Relaxed structures: SnO on PdS2

In the stack, the two sheets are strained by up to about 3% to share a cell.

The stack (O18Pd8S16Sn18), relaxed in r2SCAN+rVV10:
60
Lattice="11.0451 0 0 0 11.161 0 0 0 21.153" pbc="T T F"
S 2.17 4.947 7.014
S 7.691 4.951 7.043
S 0.595 7.746 7.017
S 6.112 7.744 7.021
S 2.175 10.541 7.047
S 7.692 10.542 7.048
S 0.588 2.164 7.056
S 6.107 2.165 7.058
Pd 0.006 5.582 7.635
Pd 8.279 8.371 7.636
Pd 5.522 -0.001 7.679
Pd 2.76 2.792 7.67
Pd 8.281 2.79 7.666
Pd 5.524 5.584 7.655
Pd 2.758 8.374 7.654
Pd 0.002 11.16 7.66
S 10.453 3.422 8.247
S 3.334 6.204 8.222
S 8.884 6.208 8.223
S 10.45 8.982 8.221
S 3.338 0.618 8.281
S 8.875 0.615 8.264
S 4.94 3.422 8.267
S 4.948 8.978 8.258
Sn 0.317 2.016 11.765
Sn 3.991 2.031 11.777
Sn 7.666 2.04 11.763
Sn 4.009 5.748 11.788
Sn 7.653 5.744 11.775
Sn 0.313 5.757 11.759
Sn 0.325 9.482 11.782
Sn 3.974 9.479 11.779
Sn 7.675 9.469 11.753
O 7.675 0.169 12.936
O 0.311 3.89 12.934
O 0.312 0.173 12.982
O 3.99 0.173 12.968
O 2.15 2.03 12.986
O 5.834 2.03 12.983
O 9.514 2.03 12.968
O 3.994 3.886 12.973
O 7.671 3.888 12.971
O 2.152 5.75 12.971
O 5.833 5.75 13.019
O 9.514 5.751 12.964
O 0.313 7.609 12.955
O 3.992 7.614 12.964
O 7.672 7.613 12.951
O 2.151 9.473 13.013
O 5.833 9.473 12.961
O 9.514 9.472 12.973
Sn 2.153 0.178 14.186
Sn 5.84 0.168 14.162
Sn 9.507 0.173 14.164
Sn 2.145 3.893 14.165
Sn 5.834 3.883 14.185
Sn 9.52 3.891 14.158
Sn 2.15 7.606 14.175
Sn 5.836 7.623 14.172
Sn 9.513 7.611 14.159
